Relaxed crystal structures

TlCu(SO4)(OH) (P21/m), relaxed in r2SCAN+U+rVV10:
{"group": "P2_1/m", "cell": {"a": 4.436, "b": 5.825, "c": 8.741, "beta": 94.59}, "sites": [["Tl", "2e", 0.1134, 0.25, 0.3962], ["Cu", "2a", 0, 0, 0], ["H", "2e", 0.4086, 0.25, 0.1041], ["S", "2e", 0.4816, 0.25, 0.7762], ["O", "2e", 0.1907, 0.25, 0.1088], ["O", "2e", 0.6508, 0.25, 0.639], ["O", "2e", 0.7047, 0.25, 0.9203], ["O", "4f", 0.2979, 0.0402, 0.7856]]}

CuReO4 (P-1), relaxed in r2SCAN+U+rVV10:
{"group": "P-1", "cell": {"a": 5.072, "b": 6.849, "c": 6.132, "alpha": 77.07, "beta": 106.66, "gamma": 130.01}, "sites": [["Re", "2i", 0.5669, 0.7025, 0.2172], ["Cu", "2i", 0.7344, 0.2492, 0.3633], ["O", "2i", 0.6182, 0.8538, -0.0521], ["O", "2i", 0.8604, 0.6343, 0.3231], ["O", "2i", 0.6129, 0.8805, 0.4114], ["O", "2i", 0.1498, 0.4125, 0.198]]}

CuSi2O5 (P-1), relaxed in r2SCAN+U+rVV10:
{"group": "P-1", "cell": {"a": 5.166, "b": 5.403, "c": 9.64, "alpha": 83.21, "beta": 99.83, "gamma": 121.66}, "sites": [["Cu", "1d", 0.5, 0, 0], ["Cu", "1e", 0.5, 0.5, 0], ["Si", "2i", 0.444, 0.6648, 0.3048], ["Si", "2i", 0.7365, 0.3108, 0.3036], ["O", "2i", 0.4514, 0.6973, 0.1352], ["O", "2i", 0.6346, 0.2892, 0.1341], ["O", "2i", 0.6467, -0.0115, 0.3682], ["O", "2i", 0.1, 0.5279, 0.3401], ["O", "2i", 0.5697, 0.4492, 0.3673]]}

CuSi2O4(OH) (P-1), relaxed in r2SCAN+U+rVV10:
{"group": "P-1", "cell": {"a": 5.181, "b": 5.233, "c": 9.439, "alpha": 94.58, "beta": 82.54, "gamma": 119.95}, "sites": [["Cu", "2i", 0.1472, 0.326, 0.0053], ["Si", "2i", 0.3605, 0.3152, 0.3085], ["Si", "2i", 0.0415, 0.6681, 0.2996], ["O", "2i", 0.3838, 0.2646, 0.131], ["O", "2i", 0.1147, 0.7013, 0.1286], ["O", "2i", 0.2302, 0.9928, 0.3736], ["O", "2i", 0.6892, 0.5434, 0.3528], ["O", "2i", 0.1395, 0.4463, 0.3543], ["H", "2i", 0.3143, 0.0469, 0.1113]]}

Cu2AlSi4O11(OH) (P1), relaxed in r2SCAN+U+rVV10:
{"group": "P1", "cell": {"a": 5.315, "b": 5.185, "c": 9.379, "alpha": 80.41, "beta": 93.94, "gamma": 120.69}, "sites": [["Al", "1a", -0.0193, 0.0018, -0.0051], ["Cu", "1a", 0.3398, 0.6739, -0.0003], ["Cu", "1a", 0.6669, 0.3269, -0.0006], ["Si", "1a", 0.0318, 0.2401, 0.2985], ["Si", "1a", 0.697, 0.5695, 0.2979], ["Si", "1a", 0.962, 0.7627, 0.7039], ["Si", "1a", 0.2944, 0.4283, 0.7043], ["O", "1a", 0.0356, 0.2849, 0.1224], ["O", "1a", 0.7139, 0.6368, 0.1219], ["O", "1a", 0.9666, 0.7266, 0.8806], ["O", "1a", 0.2773, 0.3509, 0.881], ["O", "1a", 0.3007, 0.968, 0.1014], ["O", "1a", 0.6746, 0.0291, 0.9087], ["O", "1a", 0.9149, 0.8853, 0.3577], ["O", "1a", 0.3647, 0.4412, 0.3514], ["O", "1a", 0.8125, 0.3353, 0.3542], ["O", "1a", 0.1035, 0.117, 0.638], ["O", "1a", 0.6294, 0.5834, 0.6496], ["O", "1a", 0.1581, 0.6419, 0.6478], ["H", "1a", 0.2963, 0.9339, 0.2057]]}

Cu5CdSi8O20(OH)4 (P-1), relaxed in r2SCAN+U+rVV10:
{"group": "P-1", "cell": {"a": 10.734, "b": 5.287, "c": 9.462, "alpha": 85.86, "beta": 98.45, "gamma": 120.38}, "sites": [["Cd", "1a", 0, 0, 0], ["Cu", "1d", 0.5, 0, 0], ["Cu", "2i", 0.1724, 0.6862, -0.0019], ["Cu", "2i", 0.6625, 0.6542, 0.0014], ["Si", "2i", 0.3437, 0.0043, 0.2928], ["Si", "2i", 0.8447, -0.019, 0.2996], ["Si", "2i", 0.0106, 0.6433, 0.2993], ["Si", "2i", 0.513, 0.6732, 0.2944], ["O", "2i", -0.0147, 0.622, 0.1273], ["O", "2i", 0.4971, 0.675, 0.121], ["O", "2i", 0.1813, 0.3825, 0.1228], ["O", "2i", 0.6563, 0.3276, 0.1173], ["O", "2i", 0.3242, 0.0155, 0.119], ["O", "2i", 0.8237, -0.013, 0.1252], ["O", "2i", 0.441, 0.8505, 0.3481], ["O", "2i", 0.9308, 0.8051, 0.3534], ["O", "2i", 0.1858, 0.8233, 0.3509], ["O", "2i", 0.6856, 0.8236, 0.355], ["O", "2i", 0.4313, 0.3383, 0.3527], ["O", "2i", 0.9407, 0.3124, 0.3631], ["H", "2i", 0.1839, 0.397, 0.2242], ["H", "2i", 0.6537, 0.3259, 0.2189]]}

Cu5CdSi8O20(OH)4 (P1), relaxed in r2SCAN+U+rVV10:
{"group": "P1", "cell": {"a": 10.751, "b": 5.29, "c": 9.745, "alpha": 84.49, "beta": 105.91, "gamma": 120.66}, "sites": [["Cd", "1a", 0.1692, 0.6662, 0.0048], ["Cu", "1a", 0.995, 0.9811, -0.0007], ["Cu", "1a", 0.5069, 0.0192, 0.0009], ["Cu", "1a", 0.666, 0.67, -0.0034], ["Cu", "1a", 0.8302, 0.3194, -0.0022], ["Cu", "1a", 0.3414, 0.3536, 0.0026], ["Si", "1a", 0.3977, 0.0605, 0.2994], ["Si", "1a", 0.8901, 1.0294, 0.2947], ["Si", "1a", 0.0589, 0.6993, 0.294], ["Si", "1a", 0.56, 0.723, 0.2996], ["Si", "1a", 0.6084, -0.0301, 0.701], ["Si", "1a", 0.1107, -0.0184, 0.703], ["Si", "1a", 0.9375, 0.2903, 0.7018], ["Si", "1a", 0.4412, 0.3004, 0.7022], ["O", "1a", 1.007, 0.6659, 0.12], ["O", "1a", 0.5113, 0.6997, 0.1257], ["O", "1a", 0.1715, 0.2955, 0.1276], ["O", "1a", 0.6826, 0.361, 0.1144], ["O", "1a", 0.3664, 0.062, 0.1276], ["O", "1a", 0.84, 1.0096, 0.1208], ["O", "1a", 0.9739, 0.2779, 0.8735], ["O", "1a", 0.4903, 0.3258, 0.8759], ["O", "1a", 0.8217, 0.6376, 0.883], ["O", "1a", 0.3311, 0.6722, 0.8868], ["O", "1a", 0.6548, 0.9822, 0.875], ["O", "1a", 0.1636, 0.032, 0.8747], ["O", "1a", 0.5048, 0.9175, 0.3579], ["O", "1a", 0.9913, 0.8728, 0.3492], ["O", "1a", 0.2413, 0.8723, 0.3473], ["O", "1a", 0.7417, 0.871, 0.3546], ["O", "1a", 0.4854, 0.398, 0.3622], ["O", "1a", 0.9927, 0.3716, 0.3531], ["O", "1a", 0.5016, 0.1133, 0.6464], ["O", "1a", 0.0002, 0.1155, 0.6381], ["O", "1a", 0.7563, 0.1447, 0.6397], ["O", "1a", 0.2594, 0.141, 0.6422], ["O", "1a", 0.514, 0.6284, 0.6435], ["O", "1a", 0.018, 0.6314, 0.658], ["H", "1a", 0.1808, 0.2971, 0.2288], ["H", "1a", 0.6889, 0.3692, 0.2146], ["H", "1a", 0.8074, 0.6303, 0.781], ["H", "1a", 0.3078, 0.6567, 0.784]]}
